Relaxed structures from a DFT study of a free-standing 1.25 nm diameter [100] nanowire of Pt (Fm-3m); 32 atoms per repeat

They can include metastable forms, forms that only their symmetry keeps from distorting, and reference structures, such as a clean host or a free molecule. Many lattices were held, and may come from another functional.

A wire (32 Pt atoms), relaxed in PBEsol:
32
Lattice="3.9171 0 0 0 22.4 0 0 -11.2 19.399" pbc="T F F"
Pt 0 4.168 4.366
Pt 0 7.032 4.366
Pt 1.959 5.6 5.394
Pt 1.959 2.867 5.642
Pt 1.959 8.333 5.642
Pt 0 1.542 6.966
Pt 0 4.261 6.986
Pt 0 6.939 6.986
Pt 0 9.658 6.966
Pt 1.959 0.267 8.268
Pt 1.959 5.6 8.312
Pt 1.959 10.933 8.268
Pt 1.959 2.887 8.36
Pt 1.959 8.313 8.36
Pt 0 1.295 9.699
Pt 0 4.212 9.699
Pt 0 6.988 9.699
Pt 0 9.905 9.699
Pt 1.959 2.887 11.039
Pt 1.959 8.313 11.039
Pt 1.959 0.267 11.131
Pt 1.959 5.6 11.087
Pt 1.959 10.933 11.131
Pt 0 1.542 12.433
Pt 0 4.261 12.413
Pt 0 6.939 12.413
Pt 0 9.658 12.433
Pt 1.959 2.867 13.757
Pt 1.959 8.333 13.757
Pt 1.959 5.6 14.005
Pt 0 4.168 15.033
Pt 0 7.032 15.033
